Relaxed structures from a DFT study of these cases:
- MoCl5 adsorbed on a full inhibitor layer of hexanethiol (bound by HexSH → C6H13S* + ½ H2; 5.6 per nm²) on bare TiN(100)
- the reaction [C6H13S]* + MoCl5 → Cl* + [C6H13S]MoCl4 at a full inhibitor layer of hexanethiol (bound by HexSH → C6H13S* + ½ H2; 5.6 per nm²) on bare TiN(100)
- the reaction MoCl5 → MoCl4* + Cl* at a full inhibitor layer of hexanethiol (bound by HexSH → C6H13S* + ½ H2; 5.6 per nm²) on bare TiN(100)
- MoCl5 adsorbed on a full inhibitor layer of hexanethiol (bound by HexSH → C6H13S* + ½ H2; 5.6 per nm²), less one molecule per cell, on bare TiN(100)
- the reaction MoCl5 → MoCl4* + Cl* at a full inhibitor layer of hexanethiol (bound by HexSH → C6H13S* + ½ H2; 5.6 per nm²), less one molecule per cell, on bare TiN(100)
- the reaction [C6H13S]* + MoCl5 → Cl* + [C6H13S]MoCl4 at a full inhibitor layer of hexanethiol (bound by HexSH → C6H13S* + ½ H2; 5.6 per nm²), less one molecule per cell, on bare TiN(100)

They can include metastable forms and reference structures, such as a clean host or a free molecule. Learned potentials proposed many of the starting structures, and made any amorphous part.

A slab (C60H130N80S10Ti80), relaxed in r2SCAN+rVV10 with the first 80 atoms held:
360
Lattice="13.3585 0 0 0 13.3585 0 0 0 30" pbc="T T F"
N 0 0 6
N 6.679 0 6
Ti 4.676 0.668 6
Ti 11.355 0.668 6
N 2.672 1.336 6
N 9.351 1.336 6
Ti 0.668 2.004 6
Ti 7.347 2.004 6
N 5.343 2.672 6
N 12.023 2.672 6
Ti 3.34 3.34 6
Ti 10.019 3.34 6
N 1.336 4.008 6
N 8.015 4.008 6
Ti 6.011 4.676 6
Ti 12.691 4.676 6
N 4.008 5.343 6
N 10.687 5.343 6
Ti 2.004 6.011 6
Ti 8.683 6.011 6
N 0 6.679 6
N 6.679 6.679 6
Ti 4.676 7.347 6
Ti 11.355 7.347 6
N 2.672 8.015 6
N 9.351 8.015 6
Ti 0.668 8.683 6
Ti 7.347 8.683 6
N 5.343 9.351 6
N 12.023 9.351 6
Ti 3.34 10.019 6
Ti 10.019 10.019 6
N 1.336 10.687 6
N 8.015 10.687 6
Ti 6.011 11.355 6
Ti 12.691 11.355 6
N 4.008 12.023 6
N 10.687 12.023 6
Ti 2.004 12.691 6
Ti 8.683 12.691 6
Ti 0 0 8.112
Ti 6.679 0 8.112
N 4.676 0.668 8.112
N 11.355 0.668 8.112
Ti 2.672 1.336 8.112
Ti 9.351 1.336 8.112
N 0.668 2.004 8.112
N 7.347 2.004 8.112
Ti 5.343 2.672 8.112
Ti 12.023 2.672 8.112
N 3.34 3.34 8.112
N 10.019 3.34 8.112
Ti 1.336 4.008 8.112
Ti 8.015 4.008 8.112
N 6.011 4.676 8.112
N 12.691 4.676 8.112
Ti 4.008 5.343 8.112
Ti 10.687 5.343 8.112
N 2.004 6.011 8.112
N 8.683 6.011 8.112
Ti 0 6.679 8.112
Ti 6.679 6.679 8.112
N 4.676 7.347 8.112
N 11.355 7.347 8.112
Ti 2.672 8.015 8.112
Ti 9.351 8.015 8.112
N 0.668 8.683 8.112
N 7.347 8.683 8.112
Ti 5.343 9.351 8.112
Ti 12.023 9.351 8.112
N 3.34 10.019 8.112
N 10.019 10.019 8.112
Ti 1.336 10.687 8.112
Ti 8.015 10.687 8.112
N 6.011 11.355 8.112
N 12.691 11.355 8.112
Ti 4.008 12.023 8.112
Ti 10.687 12.023 8.112
N 2.004 12.691 8.112
N 8.683 12.691 8.112
Ti 4.687 0.673 10.223
Ti 11.341 0.661 10.235
Ti 0.679 2.009 10.223
Ti 7.333 1.997 10.235
Ti 3.326 3.332 10.235
Ti 10.03 3.345 10.223
Ti 6.023 4.681 10.223
Ti 12.677 4.668 10.235
Ti 2.015 6.017 10.223
Ti 8.669 6.004 10.235
Ti 4.662 7.34 10.235
Ti 11.366 7.353 10.223
Ti 0.654 8.676 10.235
Ti 7.359 8.688 10.223
Ti 3.351 10.024 10.223
Ti 10.005 10.012 10.235
Ti 5.998 11.348 10.235
Ti 12.702 11.36 10.223
Ti 1.99 12.683 10.235
Ti 8.694 12.696 10.223
N 13.352 0.008 10.267
N 2.675 1.325 10.269
N 9.345 1.344 10.267
N 5.337 2.68 10.267
N 12.026 2.661 10.269
N 1.329 4.016 10.267
N 8.018 3.997 10.269
N 4.011 5.333 10.269
N 10.68 5.352 10.267
N 0.003 6.669 10.269
N 6.673 6.688 10.267
N 2.665 8.023 10.267
N 9.354 8.005 10.269
N 5.347 9.341 10.269
N 12.016 9.359 10.267
N 1.339 10.677 10.269
N 8.009 10.695 10.267
N 4.001 12.031 10.267
N 10.69 12.012 10.269
N 6.683 13.348 10.269
N 11.286 0.636 12.292
N 4.734 0.698 12.256
N 0.727 2.033 12.256
N 7.278 1.971 12.292
N 3.271 3.307 12.292
N 10.078 3.369 12.256
N 12.622 4.643 12.292
N 6.07 4.705 12.256
N 2.062 6.041 12.256
N 8.614 5.979 12.292
N 4.606 7.315 12.292
N 11.413 7.377 12.256
N 0.599 8.651 12.292
N 7.406 8.713 12.256
N 3.398 10.049 12.256
N 9.95 9.987 12.292
N 5.942 11.322 12.292
N 12.749 11.384 12.256
N 1.935 12.658 12.292
N 8.742 12.72 12.256
Ti 13.35 0.022 12.374
Ti 2.685 1.313 12.371
Ti 9.342 1.358 12.375
Ti 12.036 2.648 12.371
Ti 5.335 2.694 12.375
Ti 1.327 4.03 12.375
Ti 8.028 3.984 12.371
Ti 4.021 5.32 12.371
Ti 10.678 5.365 12.375
Ti 0.013 6.656 12.371
Ti 6.67 6.701 12.375
Ti 2.663 8.037 12.375
Ti 9.364 7.992 12.371
Ti 5.357 9.328 12.371
Ti 12.014 9.373 12.375
Ti 1.349 10.664 12.371
Ti 8.006 10.709 12.375
Ti 3.999 12.045 12.374
Ti 10.7 12 12.371
Ti 6.693 13.335 12.371
S 3.595 0.082 14.512
S 12.946 1.418 14.512
S 8.939 2.754 14.512
S 4.931 4.09 14.512
S 0.924 5.426 14.512
S 10.275 6.762 14.512
S 6.267 8.098 14.512
S 2.259 9.433 14.512
S 11.61 10.769 14.512
S 7.603 12.105 14.512
H 10.763 0.612 15.165
H 6.756 1.947 15.165
H 2.748 3.282 15.165
H 12.099 4.618 15.164
H 8.091 5.954 15.164
H 4.084 7.291 15.164
H 0.076 8.627 15.164
H 9.427 9.962 15.164
H 5.42 11.298 15.164
H 1.412 12.634 15.164
C 11.719 0.753 15.68
C 7.712 2.089 15.68
C 3.705 3.425 15.68
C 13.055 4.761 15.68
C 9.048 6.096 15.68
C 5.04 7.433 15.68
C 1.032 8.768 15.68
C 10.384 10.104 15.68
C 6.376 11.44 15.68
C 2.368 12.776 15.68
H 8.067 1.101 15.982
H 4.06 2.437 15.982
H 0.052 3.773 15.982
H 9.403 5.109 15.982
H 5.395 6.444 15.981
H 1.387 7.78 15.981
H 10.739 9.116 15.981
H 6.731 10.452 15.982
H 2.723 11.788 15.982
H 12.074 13.123 15.982
H 1.8 1.294 16.551
H 11.15 2.63 16.551
H 7.143 3.966 16.551
H 3.135 5.302 16.55
H 12.486 6.638 16.55
H 8.479 7.974 16.55
H 4.471 9.31 16.55
H 0.464 10.645 16.551
H 9.815 11.981 16.551
H 5.807 13.317 16.551
C 2.212 0.336 16.882
C 11.562 1.672 16.882
C 7.555 3.007 16.882
C 3.547 4.343 16.882
C 12.898 5.679 16.882
C 8.89 7.015 16.882
C 4.883 8.351 16.882
C 0.876 9.687 16.882
C 10.227 11.022 16.882
C 6.219 12.358 16.882
H 3.204 0.545 17.3
H 12.555 1.881 17.3
H 8.547 3.217 17.3
H 4.539 4.554 17.3
H 0.532 5.889 17.301
H 9.883 7.225 17.301
H 5.875 8.56 17.3
H 1.868 9.896 17.301
H 11.219 11.232 17.301
H 7.212 12.568 17.3
H 9.675 0.887 17.575
H 5.668 2.223 17.574
H 1.66 3.559 17.574
H 11.011 4.895 17.574
H 7.003 6.231 17.573
H 2.995 7.567 17.573
H 12.347 8.903 17.574
H 8.339 10.239 17.574
H 4.332 11.574 17.575
H 0.324 12.91 17.575
C 10.681 1.075 17.973
C 6.674 2.41 17.973
C 2.666 3.746 17.973
C 12.016 5.082 17.973
C 8.008 6.419 17.972
C 4.001 7.754 17.972
C 13.352 9.09 17.973
C 9.345 10.426 17.973
C 5.338 11.761 17.973
C 1.33 13.097 17.973
H 11.078 0.094 18.261
H 7.071 1.43 18.262
H 3.063 2.766 18.262
H 12.412 4.102 18.261
H 8.404 5.438 18.261
H 4.397 6.774 18.261
H 0.389 8.109 18.261
H 9.741 9.445 18.261
H 5.734 10.781 18.261
H 1.726 12.117 18.261
H 4.826 0.264 18.93
H 0.818 1.599 18.93
H 10.169 2.935 18.93
H 6.16 4.271 18.929
H 2.153 5.607 18.929
H 11.504 6.943 18.928
H 7.496 8.28 18.928
H 3.489 9.615 18.929
H 12.84 10.951 18.929
H 8.833 12.286 18.93
C 1.233 0.624 19.209
C 10.583 1.96 19.209
C 6.575 3.296 19.208
C 2.568 4.632 19.208
C 11.918 5.968 19.208
C 7.91 7.304 19.208
C 3.903 8.639 19.208
C 13.255 9.975 19.208
C 9.248 11.311 19.209
C 5.24 12.646 19.209
H 2.245 0.825 19.585
H 11.595 2.161 19.585
H 7.587 3.498 19.585
H 3.58 4.834 19.585
H 12.93 6.169 19.585
H 8.921 7.505 19.585
H 4.915 8.841 19.585
H 0.908 10.176 19.585
H 10.26 11.512 19.585
H 6.252 12.848 19.585
H 8.738 1.143 19.942
H 4.731 2.478 19.942
H 0.723 3.814 19.942
H 10.072 5.151 19.941
H 6.064 6.487 19.94
H 2.058 7.823 19.941
H 11.409 9.159 19.942
H 7.402 10.494 19.942
H 3.395 11.83 19.942
H 12.746 13.166 19.942
C 0.395 0.015 20.325
C 9.746 1.351 20.325
C 5.738 2.687 20.325
C 1.73 4.023 20.325
C 11.079 5.359 20.324
C 7.071 6.696 20.323
C 3.065 8.031 20.323
C 12.416 9.367 20.324
C 8.41 10.702 20.325
C 4.402 12.038 20.325
H 10.169 0.379 20.599
H 6.161 1.715 20.599
H 2.154 3.051 20.599
H 11.502 4.387 20.599
H 7.493 5.723 20.598
H 3.487 7.058 20.598
H 12.839 8.394 20.598
H 8.832 9.729 20.598
H 4.824 11.065 20.598
H 0.817 12.401 20.599
H 3.861 0.527 21.331
H 13.211 1.863 21.331
H 9.203 3.199 21.33
H 5.194 4.535 21.329
H 1.187 5.871 21.33
H 10.536 7.208 21.328
H 6.527 8.544 21.327
H 2.522 9.879 21.329
H 11.875 11.214 21.33
H 7.868 12.55 21.331
C 0.297 0.892 21.565
C 9.647 2.228 21.565
C 5.638 3.565 21.564
C 1.632 4.9 21.565
C 10.98 6.237 21.564
C 6.971 7.573 21.563
C 2.966 8.908 21.564
C 12.318 10.243 21.565
C 8.312 11.579 21.565
C 4.304 12.914 21.565
H 1.285 1.079 21.993
H 10.636 2.415 21.993
H 6.627 3.753 21.992
H 2.62 5.088 21.992
H 11.968 6.424 21.992
H 7.959 7.76 21.992
H 3.954 9.095 21.992
H 13.307 10.43 21.993
H 9.3 11.766 21.993
H 5.293 13.101 21.993
H 13.041 0.422 22.337
H 9.034 1.758 22.337
H 5.025 3.094 22.336
H 1.019 4.43 22.337
H 10.366 5.767 22.335
H 6.356 7.103 22.334
H 2.352 8.438 22.335
H 11.704 9.773 22.336
H 7.698 11.108 22.337
H 3.691 12.444 22.337

A slab (C60Cl5H130MoN80S10Ti80, net moment 0.8 μB), relaxed in r2SCAN+rVV10 with the first 80 atoms held:
366
Lattice="13.3585 0 0 0 13.3585 0 0 0 35" pbc="T T F"
N 0 0 6
N 6.679 0 6
Ti 4.676 0.668 6
Ti 11.355 0.668 6
N 2.672 1.336 6
N 9.351 1.336 6
Ti 0.668 2.004 6
Ti 7.347 2.004 6
N 5.343 2.672 6
N 12.023 2.672 6
Ti 3.34 3.34 6
Ti 10.019 3.34 6
N 1.336 4.008 6
N 8.015 4.008 6
Ti 6.011 4.676 6
Ti 12.691 4.676 6
N 4.008 5.343 6
N 10.687 5.343 6
Ti 2.004 6.011 6
Ti 8.683 6.011 6
N 0 6.679 6
N 6.679 6.679 6
Ti 4.676 7.347 6
Ti 11.355 7.347 6
N 2.672 8.015 6
N 9.351 8.015 6
Ti 0.668 8.683 6
Ti 7.347 8.683 6
N 5.343 9.351 6
N 12.023 9.351 6
Ti 3.34 10.019 6
Ti 10.019 10.019 6
N 1.336 10.687 6
N 8.015 10.687 6
Ti 6.011 11.355 6
Ti 12.691 11.355 6
N 4.008 12.023 6
N 10.687 12.023 6
Ti 2.004 12.691 6
Ti 8.683 12.691 6
Ti 0 0 8.112
Ti 6.679 0 8.112
N 4.676 0.668 8.112
N 11.355 0.668 8.112
Ti 2.672 1.336 8.112
Ti 9.351 1.336 8.112
N 0.668 2.004 8.112
N 7.347 2.004 8.112
Ti 5.343 2.672 8.112
Ti 12.023 2.672 8.112
N 3.34 3.34 8.112
N 10.019 3.34 8.112
Ti 1.336 4.008 8.112
Ti 8.015 4.008 8.112
N 6.011 4.676 8.112
N 12.691 4.676 8.112
Ti 4.008 5.343 8.112
Ti 10.687 5.343 8.112
N 2.004 6.011 8.112
N 8.683 6.011 8.112
Ti 0 6.679 8.112
Ti 6.679 6.679 8.112
N 4.676 7.347 8.112
N 11.355 7.347 8.112
Ti 2.672 8.015 8.112
Ti 9.351 8.015 8.112
N 0.668 8.683 8.112
N 7.347 8.683 8.112
Ti 5.343 9.351 8.112
Ti 12.023 9.351 8.112
N 3.34 10.019 8.112
N 10.019 10.019 8.112
Ti 1.336 10.687 8.112
Ti 8.015 10.687 8.112
N 6.011 11.355 8.112
N 12.691 11.355 8.112
Ti 4.008 12.023 8.112
Ti 10.687 12.023 8.112
N 2.004 12.691 8.112
N 8.683 12.691 8.112
Ti 4.685 0.683 10.22
Ti 11.346 0.661 10.223
Ti 0.679 2.005 10.222
Ti 7.337 1.986 10.215
N 5.354 2.671 10.247
Ti 3.361 3.321 10.219
Ti 10.042 3.337 10.221
Ti 6 4.67 10.206
N 3.993 5.342 10.241
Ti 8.677 6.019 10.232
Ti 4.655 7.35 10.216
Ti 7.345 8.696 10.209
Ti 3.321 10.025 10.236
Ti 10.022 9.995 10.242
Ti 12.712 11.331 10.228
Ti 5.989 11.353 10.245
Ti 2.002 12.694 10.226
Ti 8.692 12.702 10.215
N 2.681 1.328 10.279
N 9.351 1.343 10.252
N 12.028 2.664 10.288
N 1.347 4.008 10.269
N 8.017 4.003 10.261
Ti 12.696 4.68 10.251
N 10.685 5.352 10.288
Ti 1.965 6.001 10.336
N 0.001 6.675 10.282
N 6.668 6.687 10.259
Ti 11.386 7.354 10.252
N 2.656 8.012 10.267
N 9.353 8.005 10.263
Ti 0.649 8.681 10.254
N 5.332 9.352 10.27
N 12.016 9.357 10.282
N 1.338 10.688 10.25
N 8.011 10.697 10.27
N 4.002 12.03 10.282
N 10.689 12.008 10.25
N 6.682 13.344 10.274
N 13.352 13.355 10.26
N 11.286 0.638 12.249
N 4.739 0.695 12.234
N 0.694 1.979 12.208
N 6.032 4.695 12.242
N 4.627 7.332 12.243
N 11.356 7.366 12.239
N 0.685 8.706 12.24
N 7.382 8.716 12.227
N 8.737 12.728 12.245
N 7.357 1.986 12.261
N 3.413 3.303 12.253
N 10.054 3.381 12.256
Ti 7.999 4.009 12.284
N 12.685 4.637 12.252
Ti 4.036 5.316 12.344
N 8.583 5.973 12.26
N 3.357 10.023 12.349
N 9.957 9.963 12.301
N 5.937 11.324 12.307
N 12.731 11.366 12.275
Ti 10.661 12.029 12.337
N 1.96 12.717 12.257
Ti 0.007 0.009 12.388
Ti 9.357 1.365 12.446
Ti 12.009 2.614 12.428
Ti 1.358 3.954 12.448
Ti 10.664 5.362 12.433
N 1.964 6.006 12.395
Ti 6.655 6.724 12.352
Ti 9.334 7.987 12.379
Ti 2.677 8.054 12.368
Ti 5.349 9.339 12.385
Ti 7.987 10.705 12.376
Ti 3.988 12.043 12.391
Ti 6.707 13.337 12.399
Ti 2.719 1.317 12.501
Ti 5.389 2.653 12.533
Ti 1.333 10.717 12.489
Ti 13.294 6.698 12.7
Ti 12.002 9.426 12.668
S 13.045 1.214 14.492
Mo 1.953 5.553 14.535
S 10.007 6.76 14.502
S 6.406 8.272 14.544
S 11.362 11.083 14.509
S 7.629 12.174 14.496
S 3.741 0.25 14.562
S 9.58 2.428 14.648
Cl 4.369 5.261 14.633
Cl 12.713 8.288 14.616
Cl 1.937 3.163 14.716
S 6.235 2.764 14.76
S 12.96 5.28 14.829
Cl 2.529 7.875 14.779
S 1.815 10.677 14.76
H 7.796 5.981 15.196
H 9.238 10.161 15.265
H 5.474 11.454 15.343
H 1.632 13.262 15.642
H 11.145 0.339 15.669
C 8.786 6.067 15.655
C 10.229 10.311 15.704
H 4.559 7.336 15.786
C 6.478 11.566 15.766
C 12.169 0.583 15.94
H 7.934 1.24 15.89
H 4.1 2.884 15.872
H 9.13 5.056 15.885
H 10.654 9.327 15.921
C 5.552 7.673 16.042
H 13.17 10.212 15.99
H 6.836 10.57 16.031
C 2.664 13.241 15.989
C 8.915 1.634 16.148
C 5.128 2.816 16.216
C 0.759 10.686 16.232
H 12.651 13.003 16.214
H 2.912 12.214 16.257
H 9.545 0.789 16.426
H 6.12 6.795 16.357
H 11.302 5.118 16.451
C 12.35 5.418 16.55
H 0.551 11.732 16.459
H 5.262 1.819 16.636
H 6.068 0.1 16.681
H 8.238 7.877 16.681
H 9.668 12.108 16.731
H 11.716 2.498 16.792
H 8.228 3.489 16.945
C 8.781 6.953 16.902
H 4.833 9.513 16.882
H 2.483 1.777 17.016
H 12.891 4.582 17.004
H 5.073 4.837 17.001
Cl 2.17 5.457 16.975
C 10.175 11.165 16.961
C 6.477 12.488 16.979
C 12.261 1.592 17.077
H 9.811 7.256 17.112
H 11.824 7.436 17.14
C 2.824 0.758 17.215
H 13.308 1.896 17.206
C 5.442 8.655 17.187
C 8.81 2.631 17.29
C 5.38 3.841 17.319
H 1.555 8.974 17.295
H 11.197 11.423 17.26
H 7.512 12.672 17.288
H 3.875 0.821 17.501
C 12.47 6.619 17.471
H 0.138 6.988 17.486
H 6.428 9.04 17.466
C 1.378 10.041 17.462
H 9.801 3.015 17.554
H 6.44 3.889 17.569
H 2.353 10.492 17.679
H 8.443 10.257 17.88
H 4.656 11.752 17.883
H 7.201 5.951 18.001
H 0.997 0.031 18.104
H 3.807 7.599 18.108
C 9.487 10.482 18.133
H 7.122 1.715 18.247
H 3.54 3.243 18.242
C 8.233 6.284 18.156
C 5.703 11.925 18.166
H 10.682 0.711 18.25
H 9.969 9.515 18.323
C 2.047 0.168 18.386
C 11.72 1.033 18.388
H 8.816 5.378 18.356
C 4.806 7.958 18.386
H 6.111 10.944 18.422
C 8.139 2.02 18.516
H 12.907 9.607 18.519
C 4.571 3.434 18.551
H 5.389 7.06 18.621
C 0.421 10.263 18.636
H 0.032 11.288 18.58
H 2.434 12.524 18.606
H 12.272 0.122 18.655
H 8.66 1.096 18.797
H 11.042 5.709 18.801
H 4.965 2.483 18.932
C 12.061 6.118 18.857
H 12.708 5.271 19.117
H 5.334 0.433 19.183
H 7.712 8.108 19.18
H 9.071 12.305 19.199
H 11.273 2.948 19.265
H 1.698 2.013 19.422
H 4.015 5.345 19.354
C 8.297 7.2 19.373
H 4.099 9.707 19.424
C 9.544 11.333 19.394
C 5.759 12.806 19.408
C 11.787 2.019 19.547
H 7.511 3.844 19.463
H 9.332 7.535 19.517
C 2.129 1.027 19.637
C 4.723 8.829 19.627
H 10.593 11.553 19.632
H 12.83 2.303 19.733
C 8.082 2.948 19.722
C 4.537 4.444 19.69
H 6.807 12.986 19.677
H 11.504 8.005 19.754
H 3.181 1.21 19.882
H 5.722 9.216 19.867
H 9.093 3.296 19.969
H 5.556 4.747 19.953
C 12.119 7.127 19.992
C 1.026 10.075 20.018
H 13.146 7.493 20.106
H 1.386 9.047 20.143
H 1.913 10.716 20.111
H 3.993 11.989 20.319
H 7.83 10.471 20.358
H 6.775 6.186 20.483
H 0.396 0.175 20.562
H 10.141 1.146 20.608
H 2.839 3.549 20.641
C 7.799 6.535 20.648
H 3.188 7.69 20.599
C 8.88 10.681 20.596
C 5.032 12.201 20.602
H 6.449 1.941 20.671
C 1.43 0.411 20.837
C 11.164 1.471 20.825
H 8.394 5.637 20.84
C 4.183 8.084 20.837
H 9.348 9.707 20.776
H 5.479 11.231 20.836
C 7.448 2.293 20.943
C 3.845 3.873 20.924
H 12.996 11.425 20.937
H 4.812 7.209 21.022
H 11.701 0.567 21.136
H 12.535 9.743 21.052
C 0.033 10.42 21.122
H 1.904 12.811 21.075
H 8.019 1.395 21.208
H 4.376 2.965 21.236
H 10.613 6.155 21.171
C 11.643 6.506 21.302
H 12.241 5.61 21.503
H 4.599 0.691 21.659
H 10.619 3.39 21.675
H 7.227 8.338 21.708
H 8.481 12.501 21.702
H 0.993 2.277 21.849
C 5.052 13.073 21.849
H 6.736 4.086 21.928
H 3.118 5.687 21.866
C 7.826 7.439 21.871
H 3.484 9.816 21.942
C 8.964 11.532 21.854
C 11.151 2.479 21.965
C 1.442 1.305 22.068
C 3.743 4.826 22.106
H 8.844 7.759 22.106
C 4.116 8.938 22.094
H 10.005 11.724 22.126
H 12.165 2.771 22.246
C 7.346 3.209 22.153
H 6.074 13.246 22.192
H 11.128 8.35 22.332
H 2.463 1.49 22.41
H 4.725 5.205 22.404
H 5.11 9.295 22.379
H 8.33 3.564 22.469
C 11.717 7.443 22.498
C 0.63 10.359 22.52
H 1.422 11.102 22.641
H 12.746 7.754 22.69
H 1.071 9.379 22.719
H 8.478 11.047 22.703
H 4.499 12.605 22.667
H 7.427 6.927 22.75
H 0.887 0.858 22.896
H 10.661 2.076 22.854
H 3.713 8.378 22.94
H 6.887 2.696 23.001
H 3.304 4.327 22.974
H 13.234 10.547 23.286
H 11.338 6.965 23.404
